Relaxed structures from a DFT study of one Ne atom in amorphous sp²-bonded BN

They can include metastable forms, forms that only their symmetry keeps from distorting, and reference structures, such as a clean host or a free molecule. Many lattices were held, and may come from another functional. Learned potentials proposed many of the starting structures, and made any amorphous part.

A cell of the film with one added Ne (66 B, 66 N and 1 Ne atoms), relaxed in r2SCAN+rVV10:
133
Lattice="10.9926 0.2315 -0.1493 0.2331 10.9581 -0.2662 -0.1488 -0.2657 10.8609" pbc="T T T"
N 10.691 7.453 -0.054
B 9.337 7.911 -0.006
B 8.075 1.868 0.145
N 8.091 7.149 0.143
B 8.886 10.512 0.3
B 0.128 5.815 0.411
N 3.781 8.855 0.641
B 3.019 3.28 0.704
N 7.776 4.633 0.744
B 5.196 8.613 0.664
B 3.022 0.863 0.79
N 3.873 2.088 0.813
B 7.997 6.046 1.079
N 7.843 2.196 1.506
N 3.26 4.384 1.585
B 6.713 10.504 1.615
N 8.164 10.721 1.583
B 5.011 2.03 1.726
N 0.864 5.594 1.66
N 6.102 9.136 1.725
B 3.114 9.609 1.69
B 7.88 3.587 1.801
B 2.331 5.482 1.82
N 5.547 0.654 1.946
N 3.106 0.07 1.994
Ne 0.091 2.242 1.953
N 2.874 6.668 2.409
B 8.1 1.124 2.455
B 4.457 4.309 2.45
N 8.356 6.291 2.472
B 4.288 0.489 2.728
N 2.268 9.056 2.675
N 5.119 3.04 2.781
B 1.934 7.691 2.799
B 4.219 6.728 2.881
B 9.084 5.129 2.991
N 4.956 5.51 3.008
B 0.309 6.069 3.008
B 6.102 8.517 3.019
N 8.44 3.868 3.084
N 10.409 5.324 3.446
N 4.814 7.919 3.455
B 7.599 6.857 3.55
N 0.796 7.283 3.614
N 8.526 1.438 3.81
B 8.99 2.832 3.917
N 7.307 8.305 3.851
N 4.417 1.103 4.048
B 2.253 9.713 3.959
B 5.072 2.407 4.152
B 5.532 5.559 4.36
N 3.616 9.954 4.487
N 6.867 5.92 4.554
B 4.171 8.55 4.584
B 10.42 4.692 4.749
N 1.016 9.576 4.713
B 0.538 8.209 4.754
B 4.382 0.004 4.941
N 10.016 3.265 4.854
B 8.911 0.699 5.044
B 7.683 8.216 5.255
N 10.323 0.881 5.499
N 5.384 2.983 5.481
N 4.571 5.356 5.489
N 8.634 7.104 5.515
B 0.655 10.675 5.632
B 10.698 2.286 5.666
B 7.761 5.92 5.655
N 5.672 10.862 5.69
B 10.006 6.933 5.782
N 4.054 7.858 5.817
N 10.454 5.533 5.899
N 10.966 8.022 5.884
B 6.964 10.286 5.856
N 8.048 0.028 6.012
B 4.529 4.043 6.049
B 3.883 6.425 6.149
N 7.056 8.901 6.355
N 0.774 2.453 6.731
N 8.101 5.014 6.7
B 5.818 2.353 6.763
B 9.531 4.853 6.811
N 1.379 0.02 6.93
B 4.407 8.679 6.954
B 8.805 10.939 7.139
B 4.587 0.167 7.166
N 3.68 3.75 7.221
B 2.479 9.9 7.176
B 1.529 1.378 7.349
N 2.964 6.157 7.264
B 0.58 8.085 7.3
N 3.93 10.044 7.277
N 1.961 8.569 7.415
N 4.772 1.553 7.53
N 6.957 2.847 7.555
B 0.553 3.617 7.619
B 6.649 8.252 7.64
B 7.627 4.141 7.749
B 2.755 4.761 7.692
B 3.633 2.394 7.8
N 10.152 4.067 7.817
N 5.271 7.986 7.908
N 9.097 9.709 7.866
B 2.669 7.412 8.002
N 8.738 1.122 8.293
N 2.475 1.728 8.404
N 1.527 4.358 8.404
B 10.424 9.618 8.443
N 10.889 8.184 8.472
B 7.694 2.076 8.586
N 7.495 7.97 8.769
B 8.531 8.913 8.953
N 11.006 10.772 9.044
N 8.199 4.559 9.091
B 9.696 4.57 9.087
B 4.735 7.665 9.208
N 3.285 7.569 9.307
B 9.485 0.543 9.456
B 2.085 1.697 9.77
B 1.12 4.001 9.774
N 7.463 2.455 9.968
B 0.316 7.914 10.037
B 1.205 10.297 10.031
N 10.768 4.75 10.095
B 6.992 7.443 10.073
B 7.668 3.858 10.248
N 5.589 7.634 10.374
B 2.754 8.322 10.419
N 1.38 8.883 10.444
N 8.999 9.038 10.384
N 1.917 3 10.496
N 1.904 0.445 10.581
N 8.813 0.512 10.712

A cell of the film with one added Ne (66 B, 66 N and 1 Ne atoms), relaxed in r2SCAN+rVV10:
133
Lattice="10.9926 0.2315 -0.1493 0.2331 10.9581 -0.2662 -0.1488 -0.2657 10.8609" pbc="T T T"
N 10.692 7.452 -0.05
B 9.337 7.91 -0.003
B 8.077 1.867 0.145
N 8.091 7.148 0.146
B 8.888 10.51 0.301
B 0.129 5.814 0.415
N 3.781 8.856 0.643
B 3.022 3.285 0.698
N 7.773 4.632 0.746
B 5.196 8.614 0.666
B 3.019 0.864 0.793
N 3.87 2.089 0.811
B 7.998 6.044 1.082
N 7.849 2.195 1.506
N 3.275 4.395 1.566
B 6.715 10.505 1.613
N 8.166 10.719 1.584
B 5.011 2.032 1.721
N 0.871 5.591 1.661
N 6.103 9.139 1.726
B 3.115 9.61 1.693
B 7.884 3.586 1.802
B 2.34 5.487 1.812
N 5.55 0.657 1.936
N 3.108 0.071 1.996
B 4.464 4.313 2.442
N 2.879 6.67 2.409
B 8.103 1.122 2.455
N 8.36 6.289 2.474
B 4.295 0.487 2.724
N 2.27 9.057 2.678
N 5.119 3.04 2.778
B 1.937 7.691 2.802
B 4.223 6.73 2.882
B 9.089 5.128 2.993
N 4.96 5.512 3.007
B 0.315 6.066 3.011
B 6.104 8.518 3.02
N 8.445 3.866 3.084
N 10.414 5.32 3.449
N 4.817 7.921 3.458
B 7.602 6.856 3.552
N 0.801 7.281 3.617
N 8.527 1.435 3.812
B 8.992 2.83 3.918
N 7.31 8.304 3.851
N 4.436 1.095 4.044
Ne 2.031 3.077 3.991
B 2.255 9.713 3.962
B 5.079 2.405 4.149
B 5.533 5.559 4.361
N 3.618 9.954 4.49
N 6.868 5.919 4.556
B 4.173 8.55 4.587
N 1.018 9.574 4.716
B 10.419 4.689 4.752
B 0.541 8.206 4.756
B 4.388 0.002 4.943
N 10.014 3.263 4.86
B 8.91 0.696 5.046
B 7.684 8.214 5.256
N 10.322 0.878 5.504
N 5.382 2.981 5.48
N 4.569 5.355 5.489
N 8.636 7.102 5.514
B 0.655 10.673 5.636
B 10.693 2.283 5.674
B 7.76 5.919 5.657
N 5.672 10.86 5.696
B 10.008 6.931 5.783
N 4.053 7.857 5.819
N 10.453 5.531 5.902
N 10.967 8.02 5.886
B 6.964 10.283 5.859
N 8.048 0.024 6.013
B 4.526 4.041 6.047
B 3.881 6.424 6.149
N 7.057 8.898 6.357
N 0.766 2.449 6.743
N 8.099 5.015 6.703
B 5.816 2.352 6.764
B 9.529 4.854 6.815
N 1.378 0.018 6.933
B 4.406 8.678 6.956
B 8.804 10.937 7.14
B 4.586 0.165 7.17
N 3.674 3.747 7.218
B 2.479 9.898 7.179
N 2.963 6.155 7.266
B 0.58 8.082 7.303
N 3.929 10.042 7.281
B 1.526 1.375 7.356
N 1.961 8.568 7.418
N 4.769 1.553 7.531
N 6.955 2.846 7.556
B 0.549 3.616 7.625
B 6.65 8.248 7.641
B 2.752 4.76 7.693
B 3.629 2.392 7.801
B 7.623 4.141 7.751
N 10.148 4.069 7.822
N 5.271 7.985 7.91
N 9.097 9.707 7.868
B 2.669 7.411 8.004
N 8.736 1.121 8.294
N 2.473 1.727 8.408
N 1.524 4.358 8.408
B 10.424 9.615 8.444
N 10.889 8.182 8.475
B 7.693 2.075 8.587
N 7.495 7.967 8.771
B 8.531 8.91 8.954
N 11.006 10.77 9.044
N 8.194 4.561 9.094
B 9.691 4.572 9.091
B 4.736 7.664 9.21
N 3.285 7.568 9.309
B 9.485 0.541 9.456
B 2.08 1.696 9.774
B 1.115 4.001 9.777
N 7.463 2.454 9.969
B 0.316 7.912 10.04
B 1.204 10.296 10.033
N 10.763 4.75 10.099
B 6.993 7.441 10.075
B 7.664 3.857 10.251
N 5.589 7.634 10.376
B 2.754 8.322 10.421
N 1.38 8.882 10.446
N 9 9.036 10.385
N 1.909 2.998 10.5
N 1.9 0.444 10.585
N 8.814 0.51 10.712

A cell of the film with one added Ne (66 B, 66 N and 1 Ne atoms), relaxed in r2SCAN+rVV10:
133
Lattice="10.9926 0.2315 -0.1493 0.2331 10.9581 -0.2662 -0.1488 -0.2657 10.8609" pbc="T T T"
N 10.691 7.437 -0.051
B 9.337 7.896 -0.001
B 8.075 1.853 0.149
N 8.091 7.133 0.147
B 8.886 10.496 0.305
B 0.129 5.8 0.415
N 3.78 8.837 0.645
B 3.019 3.264 0.707
N 7.772 4.619 0.749
B 5.195 8.595 0.668
B 3.021 0.846 0.792
N 3.872 2.071 0.817
B 7.997 6.03 1.085
N 7.843 2.18 1.51
N 3.26 4.367 1.588
B 6.711 10.487 1.62
N 8.162 10.705 1.588
B 5.01 2.013 1.73
N 0.863 5.577 1.664
N 6.102 9.119 1.728
B 3.111 9.592 1.692
B 7.878 3.572 1.806
B 2.33 5.465 1.824
N 3.103 0.053 1.995
N 5.545 0.637 1.952
Ne 0.212 2.14 2.059
N 2.873 6.65 2.416
B 8.098 1.107 2.46
B 4.457 4.292 2.453
N 8.358 6.275 2.476
B 4.284 0.472 2.731
N 2.264 9.039 2.676
N 5.119 3.023 2.785
B 1.931 7.674 2.803
B 4.218 6.712 2.884
B 9.085 5.112 2.995
N 4.957 5.494 3.009
B 0.308 6.052 3.012
B 6.101 8.5 3.022
N 8.439 3.851 3.088
N 10.411 5.304 3.45
N 4.813 7.903 3.458
B 7.6 6.841 3.555
N 0.792 7.267 3.617
N 8.522 1.422 3.816
B 8.987 2.816 3.922
N 7.306 8.288 3.854
B 2.249 9.695 3.96
N 4.413 1.087 4.051
B 5.071 2.39 4.156
B 5.533 5.543 4.362
N 3.612 9.937 4.488
N 6.868 5.902 4.558
B 4.17 8.534 4.586
N 1.012 9.56 4.715
B 10.418 4.674 4.753
B 0.535 8.193 4.756
B 4.377 -0.013 4.943
N 10.012 3.248 4.861
B 8.907 0.684 5.05
B 7.683 8.199 5.259
N 10.319 0.864 5.508
N 5.386 2.968 5.483
N 4.57 5.34 5.491
N 8.634 7.087 5.518
B 0.652 10.659 5.636
B 10.696 2.269 5.671
B 7.76 5.904 5.659
N 5.667 10.839 5.69
B 10.006 6.917 5.785
N 4.056 7.843 5.821
N 8.276 10.972 5.752
N 10.453 5.517 5.902
N 10.964 8.006 5.887
B 6.961 10.269 5.86
B 4.53 4.028 6.051
B 3.883 6.41 6.151
N 7.058 8.885 6.36
N 0.774 2.437 6.734
N 8.101 4.999 6.705
B 5.819 2.34 6.767
B 9.531 4.837 6.815
N 1.378 0.004 6.932
B 4.407 8.665 6.957
B 8.801 10.925 7.145
B 4.586 0.149 7.167
N 3.682 3.734 7.224
B 2.477 9.884 7.178
N 2.965 6.141 7.267
B 0.578 8.069 7.303
N 3.928 10.029 7.28
B 1.53 1.362 7.351
N 1.96 8.553 7.416
N 4.774 1.536 7.531
N 6.956 2.833 7.561
B 0.553 3.601 7.621
B 6.65 8.236 7.643
B 2.756 4.745 7.694
B 3.635 2.377 7.801
B 7.626 4.127 7.755
N 10.152 4.051 7.821
N 5.272 7.973 7.911
N 9.095 9.695 7.872
B 2.669 7.397 8.004
N 8.736 1.108 8.298
N 2.476 1.712 8.404
N 1.528 4.342 8.406
B 10.422 9.603 8.446
N 10.888 8.17 8.475
B 7.692 2.062 8.591
N 7.496 7.953 8.773
B 8.53 8.897 8.958
N 11.005 10.758 9.047
N 8.2 4.545 9.096
B 9.697 4.555 9.091
B 4.736 7.65 9.21
N 3.285 7.555 9.308
B 9.484 0.528 9.46
B 2.087 1.681 9.771
B 1.121 3.985 9.776
N 7.462 2.44 9.973
B 0.316 7.899 10.04
B 1.206 10.282 10.033
N 10.769 4.734 10.098
B 6.992 7.427 10.077
B 7.666 3.843 10.254
N 5.589 7.617 10.377
B 2.754 8.306 10.421
N 1.38 8.868 10.446
N 8.999 9.023 10.389
N 1.918 2.984 10.497
N 1.905 0.428 10.581
N 8.813 0.497 10.717

A cell of the film with one added Ne (66 B, 66 N and 1 Ne atoms), relaxed in r2SCAN+rVV10:
133
Lattice="10.9926 0.2315 -0.1493 0.2331 10.9581 -0.2662 -0.1488 -0.2657 10.8609" pbc="T T T"
N 10.69 7.455 -0.053
B 9.335 7.911 -0.005
B 8.079 1.869 0.146
N 8.091 7.146 0.144
B 8.883 10.511 0.302
B 0.129 5.817 0.413
N 3.783 8.852 0.641
B 3.021 3.279 0.705
N 7.773 4.633 0.745
B 5.198 8.607 0.664
B 3.023 0.861 0.792
N 3.876 2.085 0.817
B 7.997 6.045 1.081
N 7.842 2.196 1.507
N 3.263 4.384 1.584
B 6.71 10.502 1.626
N 8.159 10.722 1.584
B 5.011 2.028 1.736
N 0.866 5.595 1.661
N 6.104 9.132 1.723
B 3.116 9.607 1.69
B 7.881 3.587 1.802
B 2.333 5.483 1.819
N 3.106 0.068 1.994
N 5.545 0.653 1.97
N 2.876 6.667 2.41
B 8.097 1.123 2.457
B 4.458 4.31 2.451
N 8.358 6.29 2.473
B 4.28 0.492 2.74
N 2.268 9.055 2.674
N 5.119 3.042 2.786
B 1.935 7.691 2.8
B 4.22 6.728 2.881
B 9.087 5.129 2.991
N 4.958 5.512 3.008
B 0.311 6.07 3.009
B 6.103 8.515 3.019
N 8.444 3.867 3.083
N 10.412 5.324 3.448
N 4.815 7.919 3.457
B 7.601 6.857 3.551
N 0.797 7.283 3.615
N 8.527 1.437 3.812
B 8.993 2.831 3.916
N 7.308 8.304 3.851
B 2.252 9.712 3.957
N 4.395 1.117 4.057
B 5.065 2.413 4.157
B 5.534 5.561 4.36
N 3.616 9.954 4.483
N 6.869 5.92 4.555
B 4.171 8.551 4.583
N 1.016 9.577 4.713
B 10.422 4.691 4.75
B 0.539 8.209 4.755
B 4.376 0.009 4.941
N 10.018 3.265 4.855
B 8.91 0.699 5.046
B 7.683 8.216 5.256
N 10.322 0.881 5.503
N 5.389 2.99 5.482
N 4.571 5.359 5.49
N 8.635 7.104 5.515
B 0.654 10.676 5.633
B 10.699 2.286 5.668
B 7.762 5.92 5.656
N 5.671 10.861 5.683
B 10.008 6.933 5.783
N 4.053 7.86 5.817
N 10.455 5.533 5.9
N 10.966 8.022 5.885
B 6.962 10.285 5.855
N 8.047 0.027 6.014
B 4.53 4.047 6.05
B 3.881 6.427 6.148
N 7.055 8.9 6.356
N 0.775 2.454 6.733
N 8.102 5.015 6.702
B 5.82 2.358 6.763
B 9.532 4.854 6.812
N 1.379 0.02 6.93
B 4.407 8.681 6.953
B 8.803 10.938 7.141
B 4.585 0.169 7.158
N 3.681 3.751 7.221
B 2.479 9.901 7.175
B 1.53 1.379 7.35
N 2.963 6.158 7.264
B 0.58 8.085 7.301
N 3.93 10.046 7.273
N 1.961 8.571 7.416
N 4.772 1.554 7.524
N 6.958 2.849 7.558
B 0.554 3.617 7.621
B 6.65 8.247 7.639
B 2.755 4.762 7.693
B 3.634 2.394 7.798
B 7.627 4.143 7.752
N 10.152 4.068 7.819
N 5.271 7.988 7.908
N 9.095 9.708 7.869
B 2.669 7.413 8.002
N 8.737 1.121 8.295
N 2.476 1.729 8.404
N 1.528 4.358 8.407
B 10.422 9.616 8.445
N 10.889 8.183 8.473
B 7.696 2.077 8.588
N 7.497 7.958 8.765
B 8.528 8.907 8.953
N 11.006 10.77 9.045
N 8.2 4.563 9.093
B 9.697 4.572 9.088
B 4.736 7.662 9.207
N 3.285 7.568 9.306
B 9.485 0.541 9.458
Ne 5.96 10.676 9.583
B 2.087 1.695 9.77
B 1.121 4 9.777
N 7.469 2.457 9.97
B 0.317 7.913 10.038
B 1.207 10.296 10.031
N 10.769 4.751 10.097
B 6.993 7.435 10.071
B 7.669 3.86 10.25
N 5.59 7.626 10.373
B 2.755 8.32 10.419
N 1.382 8.882 10.444
N 8.992 9.037 10.384
N 1.916 2.997 10.499
N 1.907 0.442 10.58
N 8.815 0.511 10.715

A cell of the film with one added Ne (66 B, 66 N and 1 Ne atoms), relaxed in r2SCAN+rVV10:
133
Lattice="10.9926 0.2315 -0.1493 0.2331 10.9581 -0.2662 -0.1488 -0.2657 10.8609" pbc="T T T"
N 8.935 0.799 -0.119
N 10.693 7.444 -0.095
B 9.348 7.922 -0.017
N 8.087 7.164 0.116
B 8.007 1.859 0.164
B 8.891 10.529 0.34
B 0.118 5.802 0.376
N 3.765 8.881 0.649
B 3.022 3.29 0.694
N 7.759 4.631 0.723
B 5.171 8.615 0.685
B 3.016 0.883 0.799
N 3.876 2.097 0.809
B 7.981 6.048 1.054
N 7.792 2.199 1.524
N 3.255 4.39 1.578
N 0.857 5.598 1.63
B 6.696 10.503 1.632
N 8.147 10.727 1.61
B 5.004 2.032 1.731
N 6.097 9.132 1.736
B 3.09 9.63 1.694
B 7.854 3.593 1.799
B 2.323 5.489 1.803
N 3.076 0.091 2.006
N 5.525 0.649 1.958
B 4.445 4.31 2.448
N 2.864 6.673 2.4
B 8.069 1.132 2.475
N 8.324 6.293 2.453
B 4.263 0.494 2.737
N 2.26 9.061 2.684
N 5.104 3.041 2.785
B 1.926 7.696 2.796
B 4.208 6.729 2.874
B 9.068 5.137 2.971
N 4.942 5.512 3.003
B 0.299 6.074 2.979
B 6.094 8.511 3.03
N 8.434 3.872 3.073
N 10.394 5.336 3.418
N 4.803 7.917 3.45
B 7.573 6.847 3.545
N 0.785 7.279 3.601
N 8.512 1.446 3.822
B 8.993 2.834 3.901
N 7.292 8.289 3.877
B 2.248 9.703 3.972
N 4.395 1.106 4.055
B 5.052 2.407 4.153
B 5.519 5.548 4.354
N 6.857 5.898 4.546
N 3.616 9.948 4.497
B 4.17 8.542 4.585
B 10.43 4.686 4.713
N 1.009 9.555 4.724
N 10.047 3.254 4.811
B 0.525 8.189 4.753
B 4.378 0.006 4.945
B 8.909 0.701 5.05
B 7.653 8.191 5.289
N 10.326 0.874 5.491
N 5.366 2.974 5.479
N 4.56 5.344 5.484
B 10.725 2.275 5.627
B 7.751 5.871 5.646
N 8.606 7.074 5.556
B 0.651 10.66 5.635
N 5.681 10.879 5.686
B 9.989 6.904 5.785
N 4.066 7.844 5.813
N 10.44 5.499 5.88
N 10.952 7.997 5.886
B 6.966 10.289 5.865
N 8.053 0.027 6.024
B 4.52 4.035 6.05
B 3.881 6.415 6.147
N 7.036 8.907 6.381
N 8.095 4.898 6.636
B 5.785 2.315 6.747
N 0.805 2.442 6.688
B 9.525 4.749 6.755
N 1.379 0.004 6.928
B 4.399 8.652 6.96
B 4.58 0.152 7.163
N 3.674 3.745 7.225
B 2.487 9.889 7.169
B 8.805 10.953 7.153
B 1.531 1.366 7.335
N 2.966 6.151 7.268
B 0.588 8.094 7.289
N 3.938 10.025 7.277
N 1.982 8.554 7.378
N 4.734 1.538 7.518
N 6.918 2.788 7.546
B 0.561 3.591 7.592
B 7.616 4.059 7.713
B 2.75 4.758 7.69
B 6.608 8.307 7.686
B 3.611 2.389 7.796
N 10.154 3.996 7.787
N 5.243 7.949 7.927
N 9.115 9.728 7.883
B 2.665 7.405 8.001
Ne 9.282 6.631 8.22
N 8.709 1.129 8.323
N 2.454 1.726 8.402
N 1.513 4.352 8.386
N 10.966 8.289 8.482
B 10.451 9.677 8.453
B 7.629 2.042 8.606
N 7.414 8.16 8.858
B 8.516 9.019 9.005
N 8.194 4.457 9.062
B 9.688 4.474 9.065
N 10.997 10.834 9.08
B 4.702 7.646 9.233
N 3.247 7.571 9.323
B 9.467 0.579 9.492
B 2.078 1.708 9.769
B 1.112 3.995 9.756
N 7.354 2.418 9.984
B 0.327 7.959 10.049
N 10.748 4.715 10.074
B 6.96 7.51 10.114
B 1.193 10.341 10.066
B 7.623 3.819 10.236
N 5.547 7.613 10.406
B 2.734 8.349 10.431
N 9.042 9.067 10.42
N 1.923 3.014 10.485
N 1.368 8.932 10.491
N 1.901 0.472 10.594

A cell of the film with one added Ne (66 B, 66 N and 1 Ne atoms), relaxed in r2SCAN+rVV10:
133
Lattice="10.9926 0.2315 -0.1493 0.2331 10.9581 -0.2662 -0.1488 -0.2657 10.8609" pbc="T T T"
N 10.713 7.468 -0.066
B 9.359 7.926 -0.017
B 8.1 1.883 0.134
N 8.113 7.164 0.132
B 8.909 10.525 0.288
B 0.15 5.831 0.4
N 3.801 8.865 0.631
B 3.034 3.291 0.698
N 7.803 4.647 0.734
B 5.218 8.63 0.653
B 3.043 0.874 0.778
N 3.893 2.101 0.802
B 8.022 6.06 1.069
N 7.87 2.21 1.495
N 3.275 4.393 1.581
N 0.883 5.608 1.65
B 6.736 10.519 1.603
N 8.186 10.734 1.571
B 5.032 2.044 1.713
N 6.122 9.153 1.716
B 3.134 9.62 1.678
B 7.907 3.601 1.79
B 2.349 5.494 1.812
N 5.57 0.669 1.932
N 3.13 0.081 1.98
B 8.123 1.136 2.443
B 4.476 4.32 2.44
N 2.894 6.68 2.401
N 8.382 6.305 2.461
B 4.311 0.501 2.713
N 2.285 9.069 2.661
N 5.141 3.052 2.77
B 1.953 7.704 2.788
B 4.24 6.741 2.868
B 9.108 5.142 2.981
N 4.979 5.524 2.991
B 0.329 6.083 2.998
B 6.122 8.53 3.008
N 8.464 3.881 3.074
N 10.433 5.335 3.437
N 4.835 7.932 3.443
B 7.622 6.87 3.539
N 0.814 7.297 3.603
N 8.547 1.45 3.8
N 7.329 8.318 3.838
B 9.013 2.845 3.906
B 2.27 9.725 3.946
N 4.443 1.111 4.035
B 5.096 2.417 4.139
B 5.555 5.572 4.344
N 6.89 5.931 4.541
N 3.632 9.965 4.474
B 4.191 8.563 4.571
B 10.443 4.703 4.739
B 0.556 8.222 4.742
N 1.033 9.589 4.701
N 10.038 3.277 4.845
B 4.401 0.013 4.928
B 8.93 0.713 5.034
B 7.707 8.227 5.242
N 10.341 0.893 5.492
N 5.41 2.996 5.466
N 4.592 5.369 5.472
N 8.657 7.113 5.499
B 7.782 5.931 5.642
B 0.673 10.688 5.622
B 10.718 2.297 5.657
N 5.688 10.86 5.678
B 10.029 6.944 5.77
N 4.078 7.871 5.806
B 6.985 10.297 5.844
N 10.477 5.545 5.888
N 10.986 8.034 5.872
N 8.065 0.045 6.002
B 4.548 4.054 6.029
B 3.906 6.438 6.135
N 7.086 8.914 6.343
N 0.795 2.464 6.722
N 8.123 5.028 6.689
B 5.84 2.371 6.752
B 9.553 4.866 6.8
N 1.398 0.031 6.919
B 4.43 8.695 6.94
B 8.823 10.955 7.129
B 4.607 0.177 7.152
N 3.694 3.757 7.194
B 2.498 9.912 7.164
B 1.55 1.389 7.339
N 2.99 6.168 7.253
B 0.6 8.096 7.288
N 3.948 10.057 7.266
N 1.982 8.579 7.4
N 4.795 1.565 7.513
N 6.976 2.865 7.548
B 0.575 3.628 7.608
B 6.677 8.264 7.626
B 7.648 4.158 7.74
B 2.775 4.772 7.674
B 3.652 2.404 7.779
N 10.174 4.08 7.806
N 5.298 8.005 7.894
N 9.119 9.726 7.855
B 2.694 7.426 7.988
N 8.757 1.138 8.282
N 2.498 1.74 8.391
N 1.55 4.37 8.392
B 10.446 9.633 8.43
N 10.909 8.199 8.46
B 7.715 2.092 8.576
N 7.521 7.98 8.755
B 8.554 8.925 8.94
N 11.028 10.787 9.031
N 8.222 4.577 9.081
B 9.719 4.586 9.076
B 4.761 7.689 9.194
N 3.312 7.587 9.292
B 9.507 0.557 9.443
B 2.108 1.71 9.758
B 1.142 4.015 9.762
Ne 4.922 4.625 9.893
N 7.488 2.471 9.959
B 0.338 7.928 10.025
B 1.228 10.31 10.018
N 10.791 4.766 10.082
B 7.016 7.46 10.061
B 7.696 3.873 10.239
N 5.614 7.66 10.361
B 2.777 8.336 10.406
N 1.403 8.896 10.43
N 9.021 9.052 10.372
N 1.936 3.012 10.486
N 1.926 0.457 10.568
N 8.836 0.525 10.7

A cell of the film with one added Ne (66 B, 66 N and 1 Ne atoms), relaxed in r2SCAN+rVV10:
133
Lattice="10.9552 0.1116 -0.0539 0.1115 10.958 -0.0725 -0.0525 -0.0723 10.4392" pbc="T T T"
B 2.253 9.923 -0.015
N 8.063 5.551 0.134
B 9.69 10.378 0.064
B 3.876 1.928 0.178
B 4.736 6.726 0.243
B 8.641 6.968 0.213
N 9.966 0.857 0.316
B 5.73 0.127 0.385
N 3.269 6.928 0.396
N 10.088 7.149 0.536
B 0.405 0.653 0.626
N 6.669 3.475 0.573
B 6.759 5.001 0.559
N 5.593 5.825 1.066
B 10.831 8.241 1.129
N 10.126 9.555 1.241
N 7.724 1.281 1.324
B 9.18 1.276 1.429
N 2.652 10.062 1.364
N 3.25 1.661 1.471
B 2.41 6.94 1.533
B 7.375 2.723 1.584
N 1.268 7.988 1.598
B 2.361 0.569 1.707
N 5.921 10.859 1.791
N 0.956 0.936 1.91
Ne 10.368 4.475 1.87
B 7.234 0.113 2.048
B 1.839 9.242 2.21
B 5.27 5.696 2.514
B 3.136 2.513 2.639
B 9.603 9.752 2.585
N 2.829 6.192 2.664
N 8.17 10.125 2.721
N 9.682 1.51 2.759
N 7.931 3.199 2.844
N 2.233 3.676 2.815
B 3.146 4.788 2.788
B 0.153 1.458 2.946
B 5.316 10.232 2.935
N 4.548 4.52 2.992
B 7.434 9.039 3.33
N 5.829 6.684 3.442
N 6.023 9.12 3.498
B 8.629 2.141 3.596
N 1.763 9.575 3.644
B 7.252 6.633 3.739
N 8.102 7.825 3.744
B 5.198 7.966 3.692
N 4.102 10.687 3.683
N 4.041 2.282 3.763
B 4.928 3.429 3.839
B 1.213 3.522 3.828
B 7.33 4.08 3.838
N 10.272 9.089 3.754
B 2.832 7.038 3.856
B 3.236 9.54 3.93
B 9.543 7.875 4.016
N 3.779 8.171 3.958
N 0.671 2.182 4.082
N 7.874 5.387 4.116
B 4.446 1.032 4.283
B 0.649 9.148 4.444
N 6.211 3.369 4.487
B 0.563 6.025 4.517
N 10.161 6.623 4.455
N 0.686 4.578 4.676
N 1.779 6.836 4.73
N 8.099 1.786 4.943
B 6.627 2.067 4.951
B 8.962 5.863 4.978
N 5.593 1.063 5.252
B 0.103 1.902 5.346
N 10.273 0.854 5.727
N 0.887 8.771 5.89
B 8.848 1.033 5.974
B 0.393 4.21 6.028
B 1.713 7.577 5.98
N 0.35 2.846 6.375
N 8.809 6.04 6.369
B 5.22 1.077 6.65
B 10.856 0.349 6.945
B 10.139 6.369 6.934
B 10.848 8.896 6.936
N 0.05 5.084 7.134
N 2.13 6.888 7.214
N 8.319 0.629 7.332
N 4.349 2.1 7.254
B 3.222 5.854 7.436
N 4.524 6.468 7.402
N 10.364 10.107 7.443
B 4.477 3.574 7.467
N 5.787 4.246 7.532
B 7.998 5.679 7.495
N 10.616 7.559 7.503
N 5.894 0.218 7.646
B 5.716 5.699 7.595
B 0.702 2.407 7.672
N 0.803 0.999 7.805
N 3.238 4.375 7.795
N 4.641 9.089 7.903
B 7.056 1.066 7.968
N 6.913 6.492 7.997
B 7.013 3.632 8.13
B 0.985 6.961 8.08
B 9.123 10.563 8.059
B 4.731 7.69 8.246
N 8.194 4.412 8.259
N 3.041 0.128 8.434
B 3.655 1.482 8.365
B 0.126 4.515 8.428
B 5.671 10.079 8.372
B 3.438 9.665 8.472
N 6.896 2.295 8.713
N 0.993 3.398 8.717
B 2.438 3.505 8.727
B 1.628 0.384 8.799
B 6.659 7.137 9.273
N 3.186 2.429 9.419
N 10.242 5.177 9.441
N 2.579 8.885 9.39
N 8.792 9.973 9.389
B 8.844 4.864 9.514
N 1.142 6.712 9.487
N 5.256 7.306 9.562
B 7.57 9.268 9.818
N 6.291 10.028 9.764
B 2.341 7.507 9.867
B 6.201 2.343 9.986
N 1.214 -0.047 10.072
B 10.847 6.324 10.058
N 7.664 7.839 10.11
N 5.163 1.35 10.328
